Relaxed point defects in TiGe (Pnma)

Each is one defect in a periodic cell, named by the atoms that it adds and removes. Nearby atoms may have rearranged, and its site needn't be the most stable one. Unless it was free, the lattice is the bulk crystal's, which may come from another functional.

One interstitial He atom (Ge24HeTi24), relaxed in r2SCAN with the lattice free:
49
Lattice="-0.0008 -11.2305 0.0023 6.7296 7.4865 5.1066 -13.4673 -14.9751 0.0137" pbc="T T T"
Ti -12.333 -14.002 0.566
Ti -12.286 -21.499 0.705
Ti -12.279 -17.742 0.709
Ti -5.526 -14.007 0.675
Ti -5.519 -10.253 0.67
Ti -5.507 -6.52 0.68
Ge -10.463 -19.625 0.829
Ge -10.423 -15.889 0.822
Ge -10.419 -12.105 0.817
Ge -3.704 -12.132 0.818
Ge -3.694 -8.386 0.811
Ge -3.689 -4.644 0.81
Ge -7.059 -15.883 1.716
Ge -7.043 -12.108 1.729
Ge -7.064 -8.401 1.715
Ge -0.329 -8.41 1.745
Ge -0.35 -4.64 1.715
Ge -0.327 -0.881 1.749
Ti -8.799 -13.991 1.82
Ti -2.162 -6.523 1.837
Ti -8.899 -17.772 1.857
Ti -2.19 -10.259 1.872
Ti -8.896 -10.243 1.866
Ti -2.167 -2.765 1.867
He 2.04 0.993 2.058
Ti -4.588 -15.885 3.231
Ti -4.574 -12.125 3.242
Ti -4.579 -8.373 3.238
Ti 2.153 -4.643 3.24
Ge -6.432 -17.75 3.291
Ti 2.131 -8.281 3.302
Ti 2.129 -0.996 3.296
Ge -6.392 -14.001 3.37
Ge -6.395 -10.251 3.382
Ge 0.296 -6.487 3.369
Ge 0.297 -2.794 3.371
Ge 0.161 -10.261 3.496
Ge 3.704 0.97 4.227
Ge -3.072 -14.011 4.281
Ge -3.063 -10.258 4.295
Ge -3.053 -6.499 4.265
Ge 3.723 -6.494 4.286
Ge 3.717 -2.784 4.28
Ti -1.263 -12.169 4.437
Ti -1.254 -8.345 4.429
Ti -1.224 -4.639 4.422
Ti 5.551 -4.629 4.419
Ti 5.548 -0.905 4.411
Ti 5.538 2.844 4.394
